Relaxed structures: amorphous Y55Si38Al7 oxynitride with 43% N

A learned potential made each cell by melting and quenching, and DFT then relaxed it at 0 K.

A cell of the glass, with its volume free (Al3N25O32Si16Y22), relaxed in r2SCAN+rVV10:
98
Lattice="10.8414 0 0 0 10.8414 0 0 0 10.8414" pbc="T T T"
Y 1.597 4.42 0.266
Si 7.395 7.786 0.271
O 9.289 0.473 0.409
N 10.571 5.937 0.375
N 7.628 9.422 0.519
O 5.345 0.283 0.587
Y 6.427 5.031 0.557
Y 9.109 2.739 0.688
O 10.495 8.934 0.78
Si 1.312 1.254 1.091
Si 9.158 9.803 1.124
N 0.35 2.65 1.265
O 4.53 4.047 1.302
Y 4.433 8.806 1.342
O 2.851 1.741 1.378
N 7.802 6.709 1.497
Al 9.518 6.239 1.848
O 2.214 8.005 1.772
O 9.103 4.485 2.198
O 1.84 4.9 2.248
O 1.055 0.287 2.449
O 4.66 6.998 2.568
Y 6.372 0.53 2.75
N 8.108 2.137 2.702
N 9.28 9.782 2.822
Si 4.934 3.773 2.947
N 6.498 4.487 2.967
Y 0.674 8.969 2.95
O 6.596 9.112 2.995
O 4.964 2.122 3.057
O 4.068 10.175 3.122
O 10.569 6.762 3.206
Si 7.995 3.746 3.281
Y 0.256 4.031 3.311
Y 2.793 6.377 3.377
Y 2.941 1.282 3.575
Y 9.702 0.884 3.811
Y 6.417 6.802 3.781
Si 7.983 9.313 3.868
N 3.941 4.273 4.25
O 8.283 7.839 4.499
N 2.529 8.483 4.646
Si 3.912 9.554 4.637
N 8.903 4.186 4.698
N 7.79 10.76 4.748
N 1.277 2.448 4.772
O 1.355 5.241 5.039
O 5.199 8.647 5.139
Al 2.446 3.852 5.242
Y 9.884 6.512 5.288
O 0.266 0.021 5.352
N 3.618 0.1 5.594
O 6.389 5.843 5.824
Si 0.605 1.456 6.037
O 5.61 1.925 6.185
O 9.723 2.034 6.169
Si 9.064 3.603 6.291
Si 2.325 8.102 6.254
Y 5.252 4.095 6.471
N 0.905 7.327 6.599
Y 7.596 0.84 6.671
Si 4.584 0.811 6.792
Al 5.312 8.831 6.863
N 2.913 3.748 7.004
O 10.057 4.73 6.956
N 9.145 7.845 7.134
N 7.659 3.472 7.299
O 5.661 10.496 7.339
N 3.558 8.302 7.375
N 1.168 1.504 7.64
Y 1.286 5.264 7.601
Y 7.432 5.945 7.722
Si 10.705 7.973 7.804
O 6.532 8.09 7.882
Si 2.571 2.438 8.076
N 3.874 1.322 8.279
Si 8.137 8.616 8.275
N 8.316 10.279 8.396
O 5.501 5.287 8.497
N 0.608 9.189 8.678
O 10.67 6.581 8.823
Y 2.625 10.202 8.788
Si 7.838 3.294 9.033
Y 10.408 0.372 9.11
O 8.99 2.108 9.226
Y 4.273 6.962 9.152
O 2.448 3.081 9.591
O 2.362 6.009 9.567
N 8.431 4.76 9.736
N 8.325 7.45 9.651
Si 9.472 6.115 9.935
Y 7.163 0.37 10.113
N 6.638 2.773 10.174
O 3.341 8.758 10.225
O 1.347 0.42 10.516
Y 1.203 7.796 10.604
Y 4.413 2.182 10.702
O 5.789 7.347 10.784

A cell of the glass, with its volume free (Al3N24O33Si15Y23), relaxed in r2SCAN+rVV10:
98
Lattice="10.9243 0 0 0 10.9243 0 0 0 10.9243" pbc="T T T"
N 2.907 0.102 0.089
Y 8.974 6.878 0.131
N 5.078 9.171 0.19
Si 3.366 9.363 0.175
O 6.603 3.604 0.485
Y 4.883 1.434 0.82
N 2.874 5.673 0.839
Y 0.594 10.536 0.818
Y 5.308 5.507 0.931
O 10.553 5.568 0.914
O 6.905 0.677 1.023
N 10.53 8.597 1.088
Si 8.416 1.157 1.261
Y 1.276 7.336 1.403
O 2.566 9.064 1.708
N 1.437 3.551 1.845
N 9.279 10.778 1.838
Y 6.547 9.593 2.001
Si 7.106 3.522 2.116
Si 2.415 4.903 2.305
N 8.238 7.962 2.296
Si 9.511 9.106 2.335
N 8.498 2.499 2.368
N 7.615 5.155 2.39
O 4.926 0.001 2.636
O 0.914 0.887 2.643
N 5.656 2.847 2.725
O 5.709 7.095 2.67
Y 10.024 4.431 2.755
Si 7.302 6.73 2.957
Si 1.449 2.42 3.13
O 1.312 5.901 3.147
Y 2.906 10.601 3.207
N 3.748 4.85 3.349
N 3.086 2.091 3.589
Y 9.767 0.995 3.812
Si 4.362 3.314 3.767
O 10.091 9.378 3.868
O 7.407 10.284 4.043
N 0.265 2.927 4.315
Y 6.049 1.01 4.379
O 7.397 6.92 4.624
O 3.791 8.758 4.597
O 9.675 5.609 4.652
Y 4.38 6.699 4.669
Y 0.961 5.298 5.333
N 2.039 10.589 5.299
N 4.854 3.107 5.385
Y 8.535 9.01 5.437
Si 8.379 5.954 5.606
O 4.676 10.842 5.823
O 9.858 0.45 5.943
Y 2.942 1.824 5.915
N 7.488 1.872 5.916
Si 3.397 9.731 5.854
O 7.531 4.692 6.106
O 2.435 6.528 6.239
Al 6.422 3.341 6.317
Al 0.582 10.671 6.377
O 5.128 6.135 6.542
O 1.987 3.71 6.615
Si 8.412 0.864 6.875
N 8.626 7.015 6.919
Y 10.818 2.94 7.089
O 0.046 9.241 7.186
O 1.172 1.127 7.303
O 10.622 5.19 7.262
N 7.789 10.246 7.255
O 3.373 9.23 7.392
Y 3.596 4.952 7.519
O 3.988 1.442 7.879
Y 5.565 10.399 7.924
N 5.797 3.643 8.105
Y 1.512 7.781 8.069
N 9.095 1.747 8.193
Y 6.522 6.146 8.195
Si 9.565 6.149 8.156
O 6.019 8.339 8.63
Si 4.918 2.407 8.842
Y 9.333 9.304 8.784
O 2.056 5.695 9.007
N 8.499 5.224 9.143
N 10.315 7.315 9.159
Y 2.21 1.265 9.261
O 5.932 1.289 9.492
Si 10.102 1.523 9.527
N 0.418 2.648 9.486
Y 7.663 3.22 9.472
O 4.66 5.843 9.567
O 10.724 0.008 9.722
O 3.805 2.812 10.002
Al 3.158 6.497 10.138
N 2.497 8.197 10.178
Si 6.291 8.393 10.236
O 7.783 9.071 10.442
Y 1.007 4.438 10.582
O 9.059 1.798 10.793
O 6.663 6.865 10.764

A cell of the glass, with its volume free (Al3N25O32Si16Y22), relaxed in r2SCAN+rVV10:
98
Lattice="10.9879 0 0 0 10.9879 0 0 0 10.9879" pbc="T T T"
N 10.256 1.261 0.118
Si 0.904 1.76 0.524
Y 6.481 3.254 0.513
O 4.804 9.839 0.546
N 10.709 7.58 0.689
O 3.207 4.919 0.827
Y 8.822 6.326 0.822
O 8.069 10.464 0.957
O 6.728 5.219 1.086
Y 10.42 10.029 1.138
Y 5.56 7.714 1.2
N 1.643 0.399 1.283
O 2.443 7.404 1.376
N 4.577 2.465 1.487
Si 9.684 1.862 1.631
O 8.125 2.404 1.658
N 0.225 2.906 1.743
Si 2.937 5.966 2.06
Y 3.555 10.719 2.221
N 9.862 5.235 2.592
O 4.415 6.331 2.63
Y 7.327 0.426 2.732
O 7.442 6.99 2.737
N 9.843 0.642 2.804
Si 0.324 4.282 2.755
O 6.431 9.297 2.845
Y 0.187 7.268 2.852
O 9.189 8.863 2.889
N 1.681 5.336 3.017
Si 4.488 2.341 3.159
Y 6.274 5.241 3.401
Si 7.686 8.437 3.415
O 5.242 0.851 3.475
Y 0.861 1.425 3.545
O 3.016 1.822 3.74
O 0.743 9.173 3.674
N 5.128 3.463 4.241
Si 9.662 4.97 4.303
O 3.132 10.025 4.306
N 10.947 3.707 4.408
O 7.964 0.344 4.759
Y 9.889 10.028 4.766
N 8.097 4.591 4.928
O 5.723 6.637 5.044
O 7.896 8.572 5.035
Al 1.915 8.932 5.034
N 10.322 6.383 5.078
Y 3.986 0.594 5.531
Y 1.423 5.42 5.52
N 0.238 0.852 5.567
N 2.823 7.464 5.703
Si 4.71 3.777 5.847
Si 4.317 6.668 5.849
O 3.694 5.083 5.89
Y 8.329 6.713 6.09
Si 7.627 0.684 6.277
Si 7.609 3.882 6.442
N 0.657 9.238 6.43
Y 10.479 2.712 6.469
O 5.999 0.414 6.628
O 4.035 2.519 6.646
N 8.024 2.238 6.785
Si 0.876 10.911 6.824
N 5.989 4.197 6.899
O 2.499 0.148 7.094
O 0.944 4.178 7.234
O 8.402 10.542 7.186
O 4.853 7.039 7.394
N 8.409 4.884 7.621
Y 6.332 9.298 7.653
O 7.564 7.552 7.987
Y 5.638 2.19 8.201
Y 2.951 8.002 8.216
N 0.141 0.215 8.338
Y 10.628 8.951 8.469
Y 6.284 5.894 8.592
O 9.977 2.939 8.723
N 4.335 9.631 8.777
Si 8.797 4.037 9.008
Y 9.172 0.859 9.145
Y 2.273 0.084 9.384
Y 0.807 4.242 9.361
O 7.429 3.198 9.508
N 2.199 6.101 9.648
N 6.775 10.496 9.591
N 1.468 8.921 9.663
O 4.406 4.008 9.822
N 4.516 1.182 9.907
O 9.274 9.677 9.969
Si 5.089 10.539 10.013
O 9.467 4.978 10.151
N 1.885 2.472 10.331
Si 3.627 5.448 10.317
O 4.84 6.558 10.279
Si 7.774 9.598 10.624
Al 3.664 2.547 10.843
Al 1.38 7.508 10.852
O 7.378 8.042 10.979

A cell of the glass, with its volume free (Al3N24O33Si15Y23), relaxed in r2SCAN+rVV10:
98
Lattice="10.8903 0 0 0 10.8903 0 0 0 10.8903" pbc="T T T"
Y 7.93 6.657 0.193
N 0.056 9.549 0.387
O 3.537 5.968 0.617
O 5.22 1.378 0.842
O 2.93 10.009 0.881
Y 8.747 10.115 1.004
N 9.435 1.292 1.184
Y 2.905 1.597 1.178
Y 8.395 3.261 1.242
O 6.478 4.549 1.437
Y 3.772 7.932 1.543
Si 1.395 9.806 1.468
O 7.016 8.338 1.553
O 0.998 5.619 1.91
O 1.223 0.338 2.229
O 1.602 2.964 2.444
Y 10.735 7.495 2.388
N 8.47 6.347 2.508
N 1.665 8.637 2.656
Y 5.625 0.287 2.865
Si 0.933 4.382 2.953
Si 7.75 7.917 2.972
Y 10.642 1.661 3.089
O 7.374 2.116 3.13
N 10.106 4.011 3.15
N 9.043 9.047 3.065
N 4.533 9.33 3.202
O 3.696 1.062 3.303
Y 6.212 5.238 3.447
Si 9.258 5.414 3.743
N 4.292 6.597 3.681
Y 2.428 10.094 4.188
N 1.932 4.707 4.329
Si 4.954 8.117 4.273
O 10.443 6.427 4.353
N 6.707 7.765 4.394
Si 7.728 1.462 4.582
Si 3.556 5.35 4.611
O 9.287 0.904 4.695
Y 2.966 2.509 4.665
N 4.715 4.072 4.764
N 6.71 0.169 4.939
O 1.201 1.3 4.883
N 8.046 5.192 4.898
Y 8.83 9.545 5.257
O 7.809 2.663 5.712
N 4.115 8.669 5.746
N 0.139 9.769 5.894
Y 0.797 5.723 6.002
Si 8.442 4.13 6.12
N 3.183 5.922 6.193
O 10.07 4.099 6.44
Y 10.685 1.051 6.525
O 3.969 1.551 6.486
Y 7.026 6.819 6.629
Y 5.592 3.108 6.712
Si 3.328 7.557 6.719
Y 5.383 10.591 6.701
O 1.651 7.753 6.813
O 8.824 7.844 6.9
Si 0.904 9.17 7.215
N 7.535 4.59 7.451
O 6.648 1.314 7.651
N 8.94 10.649 7.739
O 2.056 10.12 7.834
Si 3.281 5.37 7.869
N 6.172 8.61 8.013
O 0.677 2.225 8.132
N 4.243 4.079 8.237
O 1.637 5.138 8.289
N 3.842 7.018 8.28
Al 8.993 8.925 8.281
Si 7.954 0.875 8.529
Y 2.827 2.229 8.635
O 10.806 8.636 8.607
Y 10.125 3.975 8.737
O 8.943 2.13 8.929
Si 5.285 7.454 9.121
Al 7.092 4.474 9.17
O 4.561 0.784 9.259
N 6.209 6.064 9.589
Al 6.577 9.398 9.686
Y 3.209 9.796 9.669
O 6.331 2.924 9.899
O 8.271 8.66 9.919
N 7.138 0.26 10.016
O 1.985 0.859 10.199
Y 10.79 1.329 10.232
Si 5.805 1.354 10.196
O 8.5 4.643 10.242
O 1.899 7.861 10.242
Si 0.333 8.221 10.219
N 5.057 8.592 10.405
O 0.137 3.503 10.593
O 3.007 3.335 10.696
O 10.362 6.926 10.737
Y 1.638 5.244 10.761
Y 4.838 4.495 10.85

A cell of the glass, with its volume free (Al2N26O34Si17Y24), relaxed in r2SCAN+rVV10:
103
Lattice="11.0754 0 0 0 11.0754 0 0 0 11.0754" pbc="T T T"
N 6.227 2.232 0.133
O 7.498 10.66 0.059
Y 2.473 3.641 0.339
N 10.23 4.867 0.252
Y 5.008 6.709 0.642
Si 1.781 6.883 0.632
N 7.533 6.245 0.851
O 2.743 1.683 0.97
N 4.621 4.521 0.97
Y 7.94 3.966 1.191
O 3.071 7.649 1.229
Y 10.641 1.797 1.393
O 5.982 8.907 1.42
Y 0.917 9.767 1.447
Si 10.8 4.98 1.844
O 2.895 10.324 1.828
O 0.786 3.683 2.004
N 0.941 6.264 2.039
Y 7.259 0.247 2.432
N 8.723 1.983 2.396
Si 4.834 4.458 2.642
O 10.341 8.341 2.618
O 0.43 0.36 2.738
Y 8.077 7.516 2.72
Y 4.044 8.852 2.882
N 9.558 5.086 3.038
Y 2.841 1.142 3.091
O 6.412 4.054 3.109
N 4.349 6.047 3.137
O 5.011 10.921 3.197
N 3.739 3.351 3.335
Si 0.437 7.416 3.271
O 1.597 8.552 3.567
Y 2.147 4.859 3.738
N 8.265 9.837 3.675
O 6.176 7.706 3.979
Y 10.268 10.568 4.325
O 6.679 1.338 4.444
Y 8.545 3.025 4.361
Si 4.985 6.729 4.586
Si 5.408 0.315 4.712
Si 9.745 5.762 4.695
N 0.261 6.505 4.706
O 0.847 3.427 4.752
Y 5.409 3.151 5.019
N 8.466 6.827 5.031
O 1.515 0.857 5.122
N 3.894 7.964 5.139
O 4.153 1.247 5.155
O 10.015 1.581 5.458
Si 0.542 2.061 5.544
Y 7.525 8.843 5.507
N 5.331 5.558 5.823
Y 1.678 8.108 5.848
N 5.606 10.194 5.823
N 9.63 4.56 5.935
O 2.566 5.431 5.872
O 11.012 9.596 6.131
Si 4.451 9.003 6.393
N 7.256 3.288 6.546
Si 3.94 5.031 6.659
O 4.089 3.397 6.783
Y 0.6 4.716 6.774
Y 7.64 5.561 6.793
Y 2.875 0.882 7.077
O 0.829 2.484 7.103
N 2.982 9.613 7.077
O 8.443 10.066 7.164
N 5.614 8.332 7.489
Y 9.203 2.407 7.61
Al 10.124 9.982 7.639
Y 6.415 10.665 7.95
O 1.408 6.738 8.089
O 4.764 1.041 8.191
Y 5.811 2.927 8.25
O 3.679 5.37 8.226
O 10.494 0.546 8.463
O 7.49 1.377 8.68
O 10.424 4.33 8.693
O 10.766 8.772 8.725
O 8.449 6.335 9.017
Y 1.916 9.209 9.036
Si 2.727 6.341 9.091
Si 5.122 8.327 9.087
N 2.084 0.369 9.259
Y 10.574 6.727 9.568
N 3.632 7.675 9.557
Si 0.539 0.872 9.672
O 4.094 3.109 9.923
N 6.335 4.808 9.875
N 5.209 9.939 9.881
N 6.447 7.797 10.109
O 0.581 2.546 10.208
Si 10.291 3.626 10.173
Si 7.313 6.236 10.225
Y 4.022 0.821 10.457
Al 7.671 1.383 10.451
N 9.079 2.541 10.51
N 1.988 5.713 10.492
Si 5.398 3.673 10.825
O 0.018 0.109 11.034
O 0.829 8.041 11.002
Si 6.396 9.378 10.973

A cell of the glass, with its volume free (Al3N24O33Si15Y23), relaxed in r2SCAN+rVV10:
98
Lattice="11.0257 0 0 0 11.0257 0 0 0 11.0257" pbc="T T T"
Y 10.481 7.747 0.121
N 8.386 8.368 0.187
O 6.387 10.183 0.394
O 9.246 3.026 0.455
O 7.108 4.707 0.521
Si 7.617 3.148 0.581
N 1.458 0.864 0.721
Si 6.824 8.563 0.847
Y 5.606 1.103 1.342
Si 0.185 10.791 1.264
O 1.739 3.424 1.424
O 3.053 7.166 1.37
Y 5.221 5.777 1.648
N 9.602 0.174 1.69
Si 2.011 1.901 2.033
N 10.747 6.97 2.117
Y 3.108 9.195 2.136
N 7.156 2.528 2.184
Y 1.64 5.545 2.218
Y 9.753 2.302 2.441
N 0.791 9.727 2.517
N 3.641 1.722 2.586
N 7.02 8.474 2.592
N 5.106 10.555 2.993
Si 0.402 8.11 3.164
N 0.864 1.645 3.275
N 6.525 5.15 3.33
N 3.632 5.25 3.327
Y 8.63 6.33 3.443
Y 8.907 10.01 3.416
Si 7.356 3.713 3.461
O 8.965 4.094 3.487
Si 5.913 9.206 3.663
N 1.91 7.621 3.796
Si 4.015 0.587 3.858
Al 1.092 10.976 3.949
O 4.664 8.191 4.145
O 8.678 1.104 4.233
O 0.654 4.955 4.168
Al 3.499 6.816 4.184
N 10.261 8.17 4.482
N 2.777 10.66 4.502
Y 4.692 3.876 4.648
Y 1.234 3.1 4.959
O 6.909 3.122 5.003
O 6.832 9.705 4.966
O 4.734 1.336 5.14
N 10.689 10.71 5.058
Si 9.758 1.051 5.515
O 8.296 6.378 5.533
Y 0.824 6.51 5.568
Y 6.805 1.026 5.846
Si 10.695 9.203 5.824
N 10.536 2.43 6.024
O 3.165 6.73 6.006
O 3.058 3.276 6.08
O 5.367 5.43 6.219
Y 3.226 9.21 6.171
N 1.133 8.698 6.543
Y 7.453 8.089 6.695
N 8.756 0.529 6.762
Y 7.444 4.757 6.779
Si 4.424 6.427 7.046
N 9.686 8.929 7.242
O 4.968 7.949 7.385
Y 3.546 1.708 7.494
O 5.826 1.739 7.832
O 0.304 6.27 7.805
Si 8.836 10.326 7.886
O 7.411 6.512 8.014
Al 0.237 8.077 7.997
O 3.607 10.46 8.019
Y 10.139 2.068 8.145
O 8.137 3.02 8.146
N 7.324 9.809 8.429
O 3.84 5.805 8.453
O 1.51 1.441 8.708
Si 6.693 2.694 8.918
N 6.052 4.276 8.883
O 9.782 0.031 9.041
O 0.069 3.872 8.958
O 3.548 3.176 9.17
Si 0.078 5.453 9.239
Y 5.353 9.507 9.33
Si 4.493 4.502 9.372
O 1.179 8.262 9.438
Y 1.769 10.49 9.706
O 9.754 6.093 9.849
Y 7.492 6.281 10.074
Y 1.658 3.049 10.258
Y 3.106 7.157 10.319
O 1.281 5.627 10.361
N 6.848 2.021 10.504
O 3.388 9.475 10.822
Y 8.533 10.654 10.767
O 4.095 5.043 10.854
N 5.711 7.566 11.007
O 10.989 9.883 10.956
